Relaxed structures from a DFT study of S on C's site at the Si core of the basal 30° Shockley partial in SiC (P63mc)

They can include metastable forms and reference structures, such as a clean host or a free molecule. Learned potentials proposed many of the starting structures, and made any amorphous part.

The defect in the perfect supercell (C447SSi448), relaxed in r2SCAN:
896
Lattice="18.6574 -20.1532 -1.5388 18.6574 20.1532 1.5388 0 0 12.3107" pbc="T T T"
C 17.755 -15.707 0.019
Si 15.966 -15.092 0.005
Si 21.34 -15.093 0.017
C 15.985 -13.214 0
C 21.327 -13.215 0.003
Si 14.206 -12.587 0.001
Si 19.548 -12.587 0.002
Si 24.881 -12.593 0.001
C 14.212 -10.696 0
C 19.546 -10.696 -0.001
C 24.878 -10.699 0
Si 10.659 -10.076 0
Si 15.99 -10.073 0
Si 21.324 -10.072 0.001
Si 26.655 -10.076 0
C 10.661 -8.188 0
C 15.992 -8.186 0
C 21.323 -8.186 0
C 26.654 -8.188 0
Si 7.108 -7.56 0
Si 12.437 -7.556 0
Si 17.768 -7.554 0
Si 23.1 -7.555 0
Si 28.43 -7.558 0
C 7.109 -5.665 0
C 12.438 -5.662 0
C 17.769 -5.661 0
C 23.099 -5.662 0
C 28.429 -5.664 0
Si 5.333 -5.044 0
Si 10.662 -5.039 0
Si 15.992 -5.038 0
Si 21.323 -5.037 0
Si 26.653 -5.039 0
Si 31.981 -5.043 0
C 5.334 -3.154 0
C 10.663 -3.151 0
C 26.652 -3.151 0
C 31.981 -3.154 0
C 15.992 -3.15 0
C 21.322 -3.15 0
Si 3.56 -2.526 0
Si 8.887 -2.52 0
Si 14.216 -2.519 0
Si 19.546 -2.519 0
Si 24.875 -2.519 0
Si 30.204 -2.519 0
C 35.516 -0.66 0
C 3.558 -0.627 0
C 8.888 -0.625 0
C 14.216 -0.625 0
C 19.545 -0.625 0
C 24.874 -0.625 0
C 30.205 -0.624 0
Si 5.344 -0.003 0
Si 10.665 -0.001 0
Si 15.993 -0.001 0
Si 21.322 -0.001 0
Si 26.651 -0.001 0
Si 31.984 0.002 0
Si 17.602 -17.529 0.283
C 15.091 -15.734 1.541
C 20.434 -15.738 1.538
C 13.322 -13.221 1.539
C 18.66 -13.213 1.543
C 23.992 -13.222 1.54
Si 16.877 -12.588 1.542
Si 22.217 -12.587 1.543
C 11.547 -10.699 1.539
C 16.88 -10.696 1.539
C 22.213 -10.695 1.54
Si 13.324 -10.074 1.54
Si 18.658 -10.072 1.539
Si 23.991 -10.074 1.539
C 7.996 -8.19 1.539
C 13.326 -8.186 1.539
C 18.657 -8.185 1.539
C 23.989 -8.186 1.539
C 29.318 -8.19 1.539
Si 9.773 -7.558 1.539
Si 15.103 -7.555 1.539
Si 20.434 -7.555 1.539
Si 25.766 -7.556 1.539
C 9.774 -5.664 1.539
C 15.103 -5.661 1.539
C 20.434 -5.661 1.539
C 25.765 -5.662 1.539
C 31.094 -5.666 1.539
Si 7.998 -5.041 1.539
Si 13.327 -5.038 1.539
Si 18.657 -5.037 1.539
Si 23.988 -5.038 1.539
Si 29.317 -5.04 1.539
C 7.998 -3.152 1.539
C 13.328 -3.15 1.539
C 23.987 -3.15 1.539
C 29.317 -3.151 1.539
C 18.657 -3.15 1.539
Si 6.223 -2.522 1.54
Si 11.551 -2.519 1.539
Si 16.881 -2.519 1.539
Si 22.21 -2.519 1.539
Si 27.54 -2.519 1.539
Si 32.864 -2.525 1.542
C 6.224 -0.628 1.54
C 11.552 -0.625 1.539
C 16.881 -0.625 1.539
C 22.21 -0.625 1.539
C 27.538 -0.625 1.539
C 32.865 -0.63 1.542
Si 2.678 -0.01 1.548
Si 8.001 -0.001 1.539
Si 13.329 -0.001 1.539
Si 18.657 -0.001 1.539
Si 23.986 -0.001 1.539
Si 29.314 -0.001 1.539
Si 34.635 -0.01 1.543
C 8.007 1.888 1.541
C 13.33 1.887 1.539
C 18.657 1.887 1.539
C 23.985 1.887 1.539
C 29.31 1.887 1.54
C 34.604 1.878 1.55
Si 4.478 2.523 1.546
Si 9.78 2.519 1.54
Si 15.106 2.518 1.539
Si 20.433 2.518 1.539
Si 25.76 2.518 1.539
Si 31.083 2.521 1.54
C 4.452 4.418 1.543
C 9.777 4.413 1.539
C 15.105 4.412 1.539
C 20.434 4.412 1.539
C 25.762 4.413 1.539
C 31.09 4.416 1.54
Si 8.002 5.037 1.539
Si 13.329 5.036 1.539
Si 18.657 5.035 1.539
Si 23.986 5.036 1.539
Si 29.312 5.038 1.539
C 7.998 6.926 1.539
C 13.328 6.924 1.539
C 18.657 6.923 1.539
C 23.986 6.925 1.539
C 29.315 6.927 1.539
Si 11.551 7.556 1.539
Si 16.88 7.554 1.539
Si 22.21 7.554 1.539
Si 27.539 7.557 1.539
C 16.88 9.448 1.539
C 22.211 9.449 1.539
C 11.55 9.451 1.539
C 27.54 9.452 1.539
Si 13.327 10.073 1.539
Si 18.657 10.07 1.539
Si 23.988 10.072 1.539
C 13.326 11.961 1.539
C 18.657 11.958 1.539
C 23.989 11.96 1.539
Si 15.102 12.589 1.539
Si 20.436 12.586 1.539
C 15.102 14.484 1.539
C 20.436 14.481 1.539
Si 18.657 15.092 1.539
C 18.657 16.989 1.539
Si 16.859 17.591 1.539
Si 18.659 19.848 1.539
C 18.67 -18.275 1.575
Si 20.446 -17.64 1.551
Si 18.663 -15.092 1.559
C 0.902 -0.661 1.557
C 2.703 1.88 1.566
Si 17.755 -17.628 3.094
C 17.767 -15.733 3.082
Si 15.985 -15.113 3.081
Si 21.328 -15.113 3.08
C 15.99 -13.224 3.079
C 21.325 -13.223 3.078
Si 14.211 -12.592 3.079
Si 19.55 -12.584 3.081
Si 24.881 -12.592 3.079
C 14.214 -10.698 3.078
C 19.548 -10.693 3.078
C 24.879 -10.699 3.078
Si 10.659 -10.076 3.078
Si 15.99 -10.073 3.079
Si 21.325 -10.071 3.078
Si 26.655 -10.076 3.078
C 10.661 -8.188 3.078
C 15.992 -8.186 3.078
C 21.323 -8.184 3.078
C 26.654 -8.188 3.078
Si 7.108 -7.56 3.078
Si 12.437 -7.556 3.078
Si 17.768 -7.554 3.077
Si 23.1 -7.555 3.078
Si 28.43 -7.558 3.078
C 7.109 -5.666 3.078
C 12.438 -5.662 3.078
C 17.769 -5.661 3.078
C 23.099 -5.661 3.077
C 28.43 -5.664 3.078
Si 5.333 -5.044 3.078
Si 10.662 -5.039 3.078
Si 15.992 -5.038 3.078
Si 21.323 -5.037 3.077
Si 26.653 -5.039 3.078
Si 31.981 -5.044 3.079
C 5.335 -3.156 3.078
C 10.663 -3.151 3.078
C 26.652 -3.151 3.078
C 31.98 -3.156 3.079
C 15.992 -3.15 3.078
C 21.322 -3.15 3.078
Si 3.561 -2.525 3.082
Si 8.887 -2.52 3.078
Si 14.216 -2.519 3.078
Si 19.546 -2.519 3.078
Si 24.875 -2.519 3.078
Si 30.203 -2.52 3.078
C 3.562 -0.63 3.08
C 8.888 -0.625 3.078
C 14.217 -0.625 3.078
C 19.545 -0.625 3.078
C 24.874 -0.625 3.078
C 30.202 -0.626 3.078
C 35.538 -0.626 3.078
Si 5.341 -0.003 3.08
Si 10.665 -0.001 3.078
Si 15.993 -0.001 3.078
Si 21.322 -0.001 3.078
Si 26.651 -0.001 3.078
Si 31.976 -0.002 3.082
C 5.35 1.887 3.086
C 10.668 1.887 3.078
C 15.994 1.887 3.078
C 21.321 1.887 3.078
C 26.647 1.888 3.078
C 31.965 1.889 3.084
Si 7.123 2.518 3.082
Si 12.443 2.518 3.078
Si 17.77 2.518 3.078
Si 23.097 2.518 3.078
Si 28.423 2.517 3.078
Si 33.738 2.523 3.099
C 7.115 4.414 3.079
C 12.441 4.413 3.078
C 17.769 4.412 3.078
C 23.098 4.412 3.078
C 28.425 4.413 3.078
Si 5.341 5.043 3.083
Si 10.665 5.037 3.078
Si 15.993 5.035 3.078
Si 21.322 5.035 3.078
Si 26.649 5.036 3.078
Si 31.971 5.043 3.08
C 10.663 6.926 3.078
C 15.992 6.924 3.078
C 21.322 6.924 3.078
C 26.651 6.926 3.078
Si 8.887 7.557 3.078
Si 14.216 7.555 3.078
Si 19.545 7.554 3.078
Si 24.875 7.555 3.078
Si 30.202 7.56 3.078
C 14.215 9.449 3.078
C 19.546 9.448 3.078
C 24.876 9.45 3.078
C 8.885 9.452 3.078
Si 10.662 10.075 3.078
Si 15.992 10.071 3.078
Si 21.323 10.071 3.078
Si 26.652 10.075 3.078
C 15.991 11.959 3.078
C 21.324 11.959 3.078
Si 12.438 12.593 3.078
Si 17.768 12.586 3.079
Si 23.101 12.589 3.078
C 17.767 14.481 3.079
C 23.103 14.483 3.078
Si 15.988 15.101 3.081
Si 21.328 15.1 3.078
C 15.986 16.99 3.084
C 21.332 16.989 3.079
Si 19.557 17.59 3.095
C 18.659 -18.265 4.616
Si 20.441 -17.631 4.616
C 15.097 -15.744 4.616
C 20.434 -15.735 4.616
Si 18.659 -15.104 4.616
C 13.324 -13.226 4.617
C 18.659 -13.216 4.616
C 23.991 -13.225 4.616
Si 16.879 -12.59 4.617
Si 22.215 -12.592 4.616
C 11.548 -10.7 4.617
C 16.88 -10.697 4.617
C 22.213 -10.698 4.616
Si 13.325 -10.075 4.617
Si 18.657 -10.071 4.617
Si 23.991 -10.074 4.617
C 7.996 -8.19 4.617
C 13.326 -8.187 4.617
C 18.657 -8.184 4.617
C 23.988 -8.187 4.616
C 29.318 -8.19 4.617
Si 9.773 -7.558 4.617
Si 15.103 -7.555 4.617
Si 20.434 -7.554 4.617
Si 25.765 -7.557 4.616
C 9.774 -5.663 4.617
C 15.104 -5.662 4.616
C 20.434 -5.66 4.616
C 25.764 -5.663 4.616
C 31.094 -5.666 4.617
Si 7.997 -5.04 4.617
Si 13.327 -5.038 4.617
Si 18.657 -5.037 4.616
Si 23.988 -5.038 4.616
Si 29.317 -5.04 4.617
C 7.998 -3.152 4.617
C 13.328 -3.15 4.617
C 23.987 -3.15 4.616
C 29.316 -3.152 4.617
C 18.657 -3.149 4.617
Si 6.223 -2.521 4.617
Si 11.551 -2.519 4.617
Si 16.881 -2.519 4.616
Si 22.21 -2.519 4.616
Si 27.539 -2.519 4.617
Si 32.869 -2.521 4.617
C 0.891 -0.632 4.621
C 6.224 -0.627 4.618
C 11.553 -0.625 4.617
C 16.881 -0.625 4.617
C 22.209 -0.625 4.616
C 27.537 -0.626 4.617
C 32.868 -0.627 4.616
Si 2.666 0.001 4.613
Si 8.001 -0.001 4.618
Si 13.329 -0.001 4.616
Si 18.657 -0.001 4.617
Si 23.985 -0.001 4.617
Si 29.312 -0.001 4.617
Si 34.642 -0.001 4.625
C 2.674 1.891 4.622
C 8.007 1.887 4.619
C 13.331 1.887 4.617
C 18.657 1.887 4.616
C 23.984 1.887 4.616
C 29.306 1.887 4.618
C 34.639 1.884 4.624
Si 4.45 2.521 4.622
Si 9.781 2.518 4.617
Si 15.106 2.518 4.617
Si 20.433 2.518 4.616
Si 25.759 2.518 4.616
Si 31.078 2.52 4.621
C 4.446 4.416 4.617
C 9.778 4.413 4.617
C 15.105 4.412 4.616
C 20.433 4.412 4.616
C 25.761 4.413 4.616
C 31.087 4.415 4.618
Si 8.002 5.038 4.618
Si 13.329 5.036 4.617
Si 18.657 5.035 4.616
Si 23.985 5.036 4.616
Si 29.311 5.038 4.617
C 7.999 6.927 4.617
C 13.328 6.924 4.617
C 18.657 6.923 4.617
C 23.986 6.924 4.617
C 29.315 6.927 4.617
Si 11.551 7.556 4.617
Si 16.881 7.554 4.617
Si 22.21 7.554 4.617
Si 27.538 7.557 4.617
C 16.88 9.448 4.617
C 22.211 9.449 4.617
C 11.55 9.45 4.617
C 27.54 9.452 4.617
Si 13.326 10.073 4.617
Si 18.657 10.07 4.617
Si 23.988 10.073 4.617
C 13.326 11.961 4.617
C 18.658 11.959 4.617
C 23.989 11.961 4.617
Si 15.102 12.589 4.618
Si 20.435 12.588 4.617
C 15.101 14.483 4.619
C 20.435 14.484 4.617
Si 18.655 15.1 4.62
C 18.654 16.988 4.623
Si 16.878 17.628 4.619
Si 18.663 20.143 4.628
Si 17.755 -17.628 6.138
C 17.767 -15.733 6.15
Si 15.985 -15.113 6.152
Si 21.328 -15.113 6.152
C 15.99 -13.224 6.154
C 21.325 -13.223 6.155
Si 14.211 -12.592 6.155
Si 19.55 -12.584 6.152
Si 24.881 -12.592 6.154
C 14.214 -10.698 6.155
C 19.548 -10.693 6.155
C 24.878 -10.699 6.155
Si 10.659 -10.076 6.155
Si 15.99 -10.073 6.155
Si 21.325 -10.071 6.155
Si 26.655 -10.076 6.155
C 10.661 -8.188 6.155
C 15.992 -8.186 6.155
C 21.323 -8.184 6.155
C 26.654 -8.188 6.155
Si 7.108 -7.559 6.155
Si 12.437 -7.556 6.155
Si 17.768 -7.554 6.155
Si 23.1 -7.555 6.155
Si 28.43 -7.558 6.155
C 7.108 -5.664 6.155
C 12.439 -5.662 6.155
C 17.769 -5.661 6.155
C 23.1 -5.661 6.155
C 28.429 -5.664 6.155
Si 5.332 -5.042 6.155
Si 10.662 -5.039 6.155
Si 15.992 -5.038 6.155
Si 21.323 -5.037 6.155
Si 26.652 -5.039 6.155
Si 31.982 -5.042 6.155
C 5.332 -3.153 6.155
C 10.663 -3.151 6.155
C 26.651 -3.151 6.155
C 31.982 -3.153 6.155
C 15.993 -3.15 6.155
C 21.322 -3.15 6.155
Si 3.557 -2.519 6.155
Si 8.888 -2.52 6.155
Si 14.216 -2.519 6.155
Si 19.546 -2.519 6.155
Si 24.875 -2.519 6.155
Si 30.204 -2.519 6.155
C 3.556 -0.624 6.155
C 8.89 -0.626 6.155
C 14.217 -0.625 6.155
C 19.545 -0.625 6.155
C 24.873 -0.625 6.155
C 30.203 -0.625 6.156
C 35.54 -0.629 6.156
Si 0 -0.003 6.155
Si 5.336 -0.001 6.155
Si 10.666 -0.001 6.155
Si 15.993 -0.001 6.155
Si 21.322 -0.001 6.155
Si 26.649 -0.001 6.155
Si 31.981 0.001 6.156
C 5.34 1.887 6.155
C 10.669 1.887 6.155
C 15.994 1.887 6.155
C 21.321 1.887 6.155
C 26.645 1.887 6.155
C 31.968 1.89 6.156
Si 7.117 2.516 6.155
Si 12.444 2.518 6.155
Si 17.77 2.517 6.155
Si 23.097 2.517 6.155
Si 28.421 2.518 6.155
Si 33.746 2.508 6.155
C 7.112 4.413 6.155
C 12.442 4.413 6.155
C 17.769 4.412 6.155
C 23.098 4.412 6.155
C 28.424 4.414 6.155
Si 5.336 5.039 6.155
Si 10.666 5.037 6.155
Si 15.993 5.035 6.155
Si 21.322 5.035 6.155
Si 26.648 5.037 6.155
Si 31.977 5.038 6.155
C 10.664 6.926 6.155
C 15.992 6.924 6.155
C 21.322 6.924 6.155
C 26.65 6.926 6.155
Si 8.888 7.558 6.155
Si 14.216 7.555 6.155
Si 19.545 7.554 6.155
Si 24.874 7.556 6.155
Si 30.203 7.558 6.155
C 14.215 9.449 6.155
C 19.546 9.448 6.155
C 8.886 9.452 6.155
C 24.876 9.45 6.155
Si 10.662 10.075 6.155
Si 15.992 10.071 6.156
Si 21.323 10.071 6.155
Si 26.652 10.075 6.156
C 15.991 11.959 6.156
C 21.323 11.96 6.156
Si 12.437 12.593 6.156
Si 17.768 12.588 6.156
Si 23.1 12.591 6.155
C 17.767 14.481 6.157
C 23.1 14.486 6.155
Si 15.99 15.108 6.156
Si 21.324 15.109 6.156
C 15.99 16.999 6.156
C 21.324 16.998 6.156
Si 19.548 17.627 6.161
C 18.67 -18.275 7.658
Si 20.446 -17.64 7.682
C 15.091 -15.734 7.691
C 20.434 -15.738 7.694
Si 18.663 -15.091 7.674
C 13.322 -13.221 7.694
C 18.66 -13.213 7.69
C 23.992 -13.222 7.693
Si 16.877 -12.588 7.691
Si 22.217 -12.587 7.689
C 11.547 -10.699 7.694
C 16.88 -10.696 7.694
C 22.213 -10.695 7.693
Si 13.324 -10.074 7.694
Si 18.658 -10.072 7.694
Si 23.991 -10.074 7.694
C 7.996 -8.19 7.694
C 13.326 -8.186 7.694
C 18.657 -8.185 7.694
C 23.989 -8.186 7.694
C 29.318 -8.19 7.694
Si 9.773 -7.558 7.694
Si 15.103 -7.555 7.694
Si 20.434 -7.555 7.694
Si 25.766 -7.556 7.694
C 9.774 -5.664 7.694
C 15.104 -5.662 7.694
C 20.434 -5.661 7.694
C 25.765 -5.662 7.694
C 31.094 -5.666 7.693
Si 7.997 -5.04 7.694
Si 13.327 -5.038 7.694
Si 18.657 -5.037 7.694
Si 23.988 -5.038 7.694
Si 29.317 -5.04 7.694
C 7.999 -3.152 7.694
C 13.328 -3.15 7.694
C 23.987 -3.15 7.694
C 29.316 -3.152 7.694
C 18.657 -3.15 7.694
Si 6.223 -2.521 7.693
Si 11.551 -2.519 7.694
Si 16.881 -2.519 7.694
Si 22.21 -2.519 7.694
Si 27.539 -2.52 7.694
Si 32.869 -2.521 7.694
C 0.891 -0.632 7.69
C 6.224 -0.627 7.693
C 11.553 -0.625 7.694
C 16.881 -0.625 7.694
C 22.209 -0.625 7.694
C 27.537 -0.626 7.694
C 32.868 -0.627 7.695
Si 2.666 0.002 7.697
Si 8.001 -0.001 7.693
Si 13.329 -0.001 7.694
Si 18.657 -0.001 7.694
Si 23.985 -0.001 7.694
Si 29.312 -0.001 7.694
Si 34.642 -0.001 7.686
C 2.674 1.891 7.689
C 8.007 1.887 7.692
C 13.331 1.887 7.694
C 18.657 1.887 7.694
C 23.984 1.887 7.694
C 29.306 1.887 7.693
C 34.639 1.884 7.687
Si 4.45 2.521 7.689
Si 9.781 2.518 7.693
Si 15.106 2.518 7.694
Si 20.433 2.518 7.694
Si 25.759 2.518 7.694
Si 31.078 2.52 7.69
C 4.446 4.416 7.694
C 9.778 4.413 7.693
C 15.105 4.412 7.694
C 20.434 4.412 7.694
C 25.761 4.413 7.694
C 31.087 4.415 7.693
Si 8.002 5.038 7.693
Si 13.329 5.036 7.694
Si 18.657 5.035 7.694
Si 23.985 5.036 7.694
Si 29.311 5.038 7.693
C 7.999 6.927 7.693
C 13.328 6.924 7.694
C 18.657 6.923 7.694
C 23.986 6.925 7.694
C 29.315 6.927 7.694
Si 11.552 7.556 7.694
Si 16.881 7.554 7.694
Si 22.21 7.555 7.694
Si 27.538 7.557 7.694
C 16.881 9.448 7.694
C 22.211 9.449 7.694
C 11.55 9.451 7.694
C 27.54 9.452 7.694
Si 13.327 10.073 7.694
Si 18.657 10.07 7.694
Si 23.988 10.073 7.694
C 13.326 11.962 7.694
C 18.658 11.959 7.694
C 23.988 11.962 7.694
Si 15.102 12.591 7.694
Si 20.435 12.59 7.694
C 15.102 14.487 7.694
C 20.434 14.485 7.694
Si 18.657 15.104 7.694
C 18.656 16.993 7.694
Si 16.881 17.63 7.694
Si 17.602 -17.529 8.95
C 17.755 -15.707 9.213
Si 15.966 -15.092 9.228
Si 21.34 -15.094 9.216
C 15.985 -13.214 9.233
C 21.327 -13.215 9.229
Si 14.206 -12.587 9.233
Si 19.548 -12.587 9.231
Si 24.881 -12.593 9.232
C 14.212 -10.696 9.233
C 19.546 -10.696 9.234
C 24.878 -10.699 9.233
Si 10.659 -10.076 9.233
Si 15.99 -10.073 9.233
Si 21.324 -10.072 9.232
Si 26.655 -10.076 9.233
C 10.661 -8.188 9.233
C 15.992 -8.186 9.233
C 21.323 -8.186 9.233
C 26.654 -8.188 9.233
Si 7.108 -7.56 9.233
Si 12.437 -7.556 9.233
Si 17.768 -7.554 9.233
Si 23.1 -7.555 9.233
Si 28.43 -7.558 9.233
C 7.109 -5.666 9.233
C 12.438 -5.662 9.233
C 17.769 -5.661 9.233
C 23.099 -5.662 9.233
C 28.43 -5.664 9.233
Si 5.333 -5.044 9.232
Si 10.662 -5.039 9.233
Si 15.992 -5.038 9.233
Si 21.323 -5.037 9.233
Si 26.653 -5.039 9.233
Si 31.981 -5.044 9.232
C 5.335 -3.156 9.232
C 10.663 -3.151 9.233
C 26.652 -3.151 9.233
C 31.98 -3.156 9.231
C 15.992 -3.15 9.233
C 21.322 -3.15 9.233
Si 3.561 -2.525 9.229
Si 8.887 -2.52 9.233
Si 14.216 -2.519 9.233
Si 19.546 -2.519 9.233
Si 24.875 -2.519 9.233
Si 30.204 -2.52 9.232
C 3.562 -0.63 9.23
C 8.888 -0.625 9.233
C 14.217 -0.625 9.233
C 19.545 -0.625 9.233
C 24.874 -0.625 9.233
C 30.202 -0.626 9.233
C 35.538 -0.626 9.233
Si 5.341 -0.003 9.23
Si 10.665 -0.001 9.233
Si 15.993 -0.001 9.233
Si 21.322 -0.001 9.233
Si 26.651 -0.001 9.233
Si 31.976 -0.002 9.23
C 5.35 1.887 9.225
C 10.668 1.887 9.232
C 15.994 1.887 9.233
C 21.321 1.887 9.233
C 26.647 1.888 9.233
C 31.965 1.889 9.227
Si 7.123 2.518 9.228
Si 12.443 2.517 9.233
Si 17.77 2.518 9.233
Si 23.097 2.518 9.233
Si 28.423 2.517 9.233
Si 33.738 2.523 9.212
C 7.115 4.414 9.231
C 12.441 4.412 9.233
C 17.769 4.412 9.233
C 23.098 4.412 9.233
C 28.425 4.413 9.233
Si 5.341 5.043 9.227
Si 10.665 5.037 9.233
Si 15.993 5.035 9.233
Si 21.322 5.035 9.233
Si 26.649 5.036 9.233
Si 31.971 5.043 9.23
C 10.663 6.926 9.233
C 15.992 6.924 9.233
C 21.322 6.924 9.233
C 26.651 6.926 9.233
Si 8.887 7.557 9.233
Si 14.216 7.555 9.233
Si 19.545 7.554 9.233
Si 24.875 7.555 9.233
Si 30.202 7.56 9.232
C 14.215 9.449 9.233
C 19.546 9.448 9.233
C 24.876 9.45 9.233
C 8.885 9.452 9.233
Si 10.662 10.075 9.233
Si 15.992 10.071 9.233
Si 21.323 10.071 9.233
Si 26.652 10.075 9.233
C 15.991 11.959 9.232
C 21.323 11.96 9.233
Si 12.437 12.593 9.233
Si 17.768 12.588 9.232
Si 23.1 12.592 9.233
C 17.767 14.481 9.231
C 23.1 14.486 9.233
Si 15.99 15.108 9.232
Si 21.324 15.109 9.232
C 15.99 16.999 9.232
C 21.324 16.998 9.232
Si 19.548 17.627 9.228
C 2.703 1.88 10.744
S 18.655 -18.265 10.772
Si 20.752 -17.535 10.772
C 15.099 -15.738 10.772
C 20.458 -15.71 10.771
Si 18.657 -15.114 10.772
C 13.323 -13.224 10.772
C 18.658 -13.227 10.772
C 23.991 -13.224 10.772
Si 16.877 -12.588 10.772
Si 22.217 -12.589 10.772
C 11.548 -10.7 10.772
C 16.881 -10.697 10.772
C 22.213 -10.697 10.772
Si 13.324 -10.073 10.772
Si 18.657 -10.072 10.772
Si 23.991 -10.074 10.772
C 7.996 -8.19 10.772
C 13.325 -8.186 10.772
C 18.657 -8.185 10.772
C 23.988 -8.187 10.772
C 29.318 -8.19 10.772
Si 9.773 -7.558 10.772
Si 15.103 -7.555 10.772
Si 20.435 -7.554 10.772
Si 25.766 -7.557 10.772
C 9.774 -5.663 10.772
C 15.104 -5.662 10.772
C 20.434 -5.661 10.772
C 25.764 -5.663 10.772
C 31.094 -5.666 10.772
Si 7.997 -5.04 10.771
Si 13.327 -5.038 10.772
Si 18.657 -5.037 10.772
Si 23.988 -5.038 10.772
Si 29.317 -5.04 10.772
C 7.998 -3.152 10.772
C 13.328 -3.15 10.772
C 23.987 -3.15 10.772
C 29.317 -3.151 10.772
C 18.657 -3.15 10.772
Si 6.223 -2.522 10.77
Si 11.551 -2.519 10.772
Si 16.881 -2.519 10.772
Si 22.21 -2.519 10.772
Si 27.54 -2.519 10.772
Si 32.864 -2.525 10.769
C 0.902 -0.661 10.753
C 6.224 -0.627 10.77
C 11.552 -0.625 10.772
C 16.881 -0.625 10.772
C 22.21 -0.625 10.772
C 27.538 -0.625 10.772
C 32.865 -0.63 10.769
Si 2.678 -0.01 10.763
Si 8.001 -0.001 10.772
Si 13.328 -0.001 10.772
Si 18.657 -0.001 10.772
Si 23.986 -0.001 10.772
Si 29.314 -0.001 10.772
Si 34.635 -0.01 10.768
C 8.007 1.888 10.769
C 13.33 1.887 10.772
C 18.657 1.887 10.772
C 23.985 1.887 10.772
C 29.311 1.887 10.771
C 34.604 1.878 10.761
Si 4.478 2.523 10.765
Si 9.78 2.519 10.77
Si 15.106 2.518 10.772
Si 20.433 2.518 10.772
Si 25.76 2.518 10.772
Si 31.083 2.521 10.771
C 4.452 4.418 10.767
C 9.777 4.413 10.772
C 15.105 4.412 10.772
C 20.433 4.412 10.772
C 25.762 4.413 10.772
C 31.09 4.416 10.771
Si 8.002 5.037 10.771
Si 13.329 5.036 10.772
Si 18.657 5.035 10.772
Si 23.986 5.036 10.772
Si 29.312 5.038 10.772
C 7.998 6.926 10.772
C 13.328 6.924 10.772
C 18.657 6.923 10.772
C 23.987 6.924 10.772
C 29.315 6.927 10.772
Si 11.551 7.556 10.772
Si 16.881 7.554 10.772
Si 22.21 7.554 10.772
Si 27.538 7.557 10.772
C 16.88 9.448 10.772
C 22.211 9.449 10.772
C 11.55 9.45 10.772
C 27.54 9.452 10.772
Si 13.326 10.073 10.772
Si 18.658 10.07 10.772
Si 23.988 10.073 10.771
C 13.326 11.961 10.772
C 18.658 11.959 10.771
C 23.989 11.961 10.771
Si 15.102 12.589 10.771
Si 20.435 12.588 10.771
C 15.101 14.483 10.769
C 20.435 14.484 10.771
Si 18.655 15.1 10.768
C 18.654 16.988 10.765
Si 16.878 17.628 10.769
Si 18.663 20.143 10.76
C 5.351 1.884 12.31
C 10.667 1.887 12.311
C 15.993 1.887 12.311
C 21.321 1.887 12.311
C 26.648 1.888 12.311
C 31.969 1.891 12.311
Si 7.125 2.514 12.311
Si 12.442 2.518 12.311
Si 17.77 2.518 12.311
Si 23.097 2.517 12.311
Si 28.425 2.518 12.311
Si 33.74 2.514 12.311
C 7.114 4.412 12.31
C 12.441 4.413 12.311
C 17.769 4.412 12.311
C 23.098 4.412 12.311
C 28.426 4.414 12.311
Si 5.34 5.041 12.31
Si 10.665 5.037 12.311
Si 15.993 5.035 12.311
Si 21.322 5.035 12.311
Si 26.649 5.037 12.311
Si 31.974 5.039 12.311
C 10.663 6.926 12.311
C 15.992 6.924 12.311
C 21.322 6.924 12.311
C 26.651 6.926 12.311
Si 8.887 7.557 12.311
Si 14.216 7.555 12.311
Si 19.545 7.554 12.311
Si 24.875 7.555 12.311
Si 30.202 7.559 12.311
C 14.215 9.449 12.311
C 19.546 9.448 12.311
C 24.876 9.45 12.31
C 8.885 9.452 12.311
Si 10.662 10.075 12.311
Si 15.992 10.071 12.311
Si 21.323 10.071 12.31
Si 26.652 10.075 12.311
C 15.991 11.959 12.31
C 21.324 11.959 12.31
Si 12.438 12.593 12.311
Si 17.768 12.586 12.31
Si 23.101 12.589 12.31
C 17.767 14.481 12.309
C 23.103 14.483 12.31
Si 15.988 15.101 12.307
Si 21.328 15.1 12.31
C 15.986 16.989 12.305
C 21.332 16.989 12.309
Si 19.557 17.59 12.293
